Relaxed structures: Fm-3m Al(100) on Cmcm ZrGe2(021)

12 cells of Al(100) on 3 of ZrGe2(021), with [051] along [31-2]; the film is strained by +1.6% and +0.1% in the plane and −0.8% along its normal. The learned potential PET-MAD placed the film on the substrate, for up to three pairs of terminations. DFT then relaxed up to 6 Å on each side of the interface, with the rest of the substrate held and the rest of the film rigid, and the same atoms of each slab alone.

The interface (Al72Ge48Zr24), relaxed in r2SCAN+rVV10:
144
Lattice="5.715 8.4493 0 -5.715 8.4493 0 0 0 38.4" pbc="T T F"
Ge -1.904 5.065 7.148
Ge 1.906 5.065 7.148
Ge 0.001 13.514 7.148
Ge -3.806 9.608 7.465
Ge 0.004 9.608 7.465
Ge 3.813 9.608 7.465
Zr -3.81 6.876 8.291
Zr 0 6.876 8.291
Zr 3.81 6.876 8.291
Zr -0.002 3.266 8.47
Zr -1.907 11.716 8.47
Zr 1.903 11.716 8.47
Ge 0.004 0.446 9.046
Ge -1.901 8.895 9.046
Ge 1.909 8.895 9.046
Ge -1.906 5.3 9.62
Ge 1.904 5.3 9.62
Ge -0.001 13.749 9.62
Ge -1.907 2.878 10.437
Ge 1.903 2.878 10.437
Ge -0.002 11.327 10.437
Ge -3.81 7.987 10.896
Ge 0 7.987 10.896
Ge 3.81 7.987 10.896
Zr -0.001 5.197 11.646
Zr -1.906 13.646 11.646
Zr 1.904 13.646 11.646
Zr -0.002 1.482 11.884
Zr -1.907 9.931 11.884
Zr 1.903 9.931 11.884
Ge -1.905 7.152 12.572
Ge 1.905 7.152 12.572
Ge 0 15.601 12.572
Ge -1.905 3.714 12.963
Ge 1.905 3.714 12.963
Ge 0 12.164 12.963
Ge -3.81 9.761 13.869
Ge 0 9.761 13.869
Ge 3.81 9.761 13.869
Ge -3.81 6.323 14.261
Ge 0 6.323 14.261
Ge 3.81 6.323 14.261
Zr -0.002 3.54 14.975
Zr -1.904 11.989 14.975
Zr 1.905 11.993 14.973
Zr -1.901 8.27 15.228
Zr 1.905 8.267 15.244
Zr -0.004 16.719 15.228
Ge -1.91 5.489 15.97
Ge 1.905 5.479 15.954
Ge 0.004 13.939 15.97
Ge -3.81 10.487 16.329
Ge -0.002 10.483 16.318
Ge 3.812 10.483 16.318
Ge -3.811 7.989 17.146
Ge -0.026 8.029 17.214
Ge 3.836 8.029 17.214
Ge -0.03 4.652 17.719
Ge -1.875 13.102 17.719
Ge 1.904 13.114 17.703
Zr -0.017 1.833 18.295
Zr -1.888 10.283 18.294
Zr 1.904 10.3 18.266
Zr 1.905 6.613 18.581
Zr -1.941 6.618 18.691
Zr 0.035 15.068 18.694
Ge 1.905 3.779 19.19
Ge -1.92 3.724 19.321
Ge 0.014 12.172 19.323
Ge -3.808 8.697 19.489
Ge 0.088 8.687 19.629
Ge 3.719 8.686 19.628
Al -3.821 10.568 21.222
Al -0.875 2.078 21.298
Al -1.048 10.526 21.298
Al 1.897 10.469 21.287
Al 1.896 13.205 21.254
Al -0.995 4.925 21.391
Al 1.896 5.01 21.378
Al 1.898 7.663 21.36
Al -0.928 13.371 21.39
Al -3.82 7.356 21.472
Al -1.076 7.548 21.5
Al 4.869 7.545 21.502
Al 0.478 3.454 23.277
Al -5.217 9.067 23.284
Al -2.421 9.067 23.283
Al 0.455 9.073 23.277
Al 3.337 9.073 23.277
Al -2.401 11.903 23.277
Al 0.468 11.85 23.269
Al 3.324 11.851 23.268
Al -2.412 6.156 23.43
Al 0.462 6.277 23.367
Al 3.33 6.276 23.368
Al 0.488 14.604 23.431
Al -0.944 2.013 25.239
Al -3.819 10.484 25.245
Al -0.98 10.462 25.239
Al 1.896 10.45 25.238
Al -0.952 4.811 25.285
Al 1.896 4.836 25.29
Al -3.819 7.657 25.292
Al -0.971 7.665 25.276
Al 1.896 7.673 25.27
Al 4.762 7.665 25.277
Al 1.896 13.231 25.292
Al -0.971 13.259 25.285
Al 0.467 3.416 27.26
Al -2.39 6.232 27.26
Al 0.467 6.232 27.26
Al 3.325 6.232 27.26
Al -5.248 9.049 27.26
Al -2.39 9.049 27.26
Al 0.467 9.049 27.26
Al 3.325 9.049 27.26
Al -2.39 11.865 27.26
Al 0.467 11.865 27.26
Al 3.325 11.865 27.26
Al 0.467 14.682 27.26
Al -0.962 2.006 29.259
Al -0.962 4.822 29.259
Al 1.895 4.822 29.259
Al -3.82 7.638 29.259
Al -0.962 7.638 29.259
Al 1.895 7.638 29.259
Al 4.753 7.638 29.259
Al -3.82 10.455 29.259
Al -0.962 10.455 29.259
Al 1.895 10.455 29.259
Al -0.962 13.271 29.259
Al 1.895 13.271 29.259
Al 0.466 3.412 31.276
Al -2.391 6.229 31.276
Al 0.466 6.229 31.276
Al 3.324 6.229 31.276
Al -5.249 9.045 31.276
Al -2.391 9.045 31.276
Al 0.466 9.045 31.276
Al 3.324 9.045 31.276
Al -2.391 11.861 31.276
Al 0.466 11.861 31.276
Al 3.324 11.861 31.276
Al 0.466 14.678 31.276

The strained slab of Fm-3m Al(100) alone (Al72), relaxed in r2SCAN+rVV10:
72
Lattice="5.715 8.4493 0 -5.715 8.4493 0 0 0 23.04" pbc="T T F"
Al -0.96 2.011 6.579
Al -0.96 4.827 6.579
Al 1.897 4.827 6.579
Al -3.818 7.644 6.579
Al -0.96 7.644 6.579
Al 1.897 7.644 6.579
Al 4.755 7.644 6.579
Al -3.818 10.46 6.579
Al -0.96 10.46 6.579
Al 1.897 10.46 6.579
Al -0.96 13.277 6.579
Al 1.897 13.277 6.579
Al 0.469 3.419 8.58
Al -2.389 6.236 8.58
Al 0.469 6.236 8.58
Al 3.326 6.236 8.58
Al -5.246 9.052 8.58
Al -2.389 9.052 8.58
Al 0.469 9.052 8.58
Al 3.326 9.052 8.58
Al -2.389 11.869 8.58
Al 0.469 11.869 8.58
Al 3.326 11.869 8.58
Al 0.469 14.685 8.58
Al -0.96 2.011 10.531
Al -0.96 4.828 10.531
Al 1.897 4.828 10.531
Al -3.818 7.644 10.531
Al -0.96 7.644 10.531
Al 1.897 7.644 10.531
Al 4.755 7.644 10.531
Al -3.818 10.461 10.531
Al -0.96 10.461 10.531
Al 1.897 10.461 10.531
Al -0.96 13.277 10.531
Al 1.897 13.277 10.531
Al 0.469 3.42 12.524
Al -2.389 6.236 12.524
Al 0.469 6.236 12.524
Al 3.326 6.236 12.524
Al -5.246 9.053 12.524
Al -2.389 9.053 12.524
Al 0.469 9.053 12.524
Al 3.326 9.053 12.524
Al -2.389 11.869 12.524
Al 0.469 11.869 12.524
Al 3.326 11.869 12.524
Al 0.469 14.686 12.524
Al -0.961 2.01 14.524
Al -0.961 4.826 14.524
Al 1.897 4.826 14.524
Al -3.818 7.643 14.524
Al -0.961 7.643 14.524
Al 1.897 7.643 14.524
Al 4.754 7.643 14.524
Al -3.818 10.459 14.524
Al -0.961 10.459 14.524
Al 1.897 10.459 14.524
Al -0.961 13.275 14.524
Al 1.897 13.275 14.524
Al 0.468 3.416 16.54
Al -2.39 6.233 16.54
Al 0.468 6.233 16.54
Al 3.325 6.233 16.54
Al -5.247 9.049 16.54
Al -2.39 9.049 16.54
Al 0.468 9.049 16.54
Al 3.325 9.049 16.54
Al -2.39 11.866 16.54
Al 0.468 11.866 16.54
Al 3.325 11.866 16.54
Al 0.468 14.682 16.54
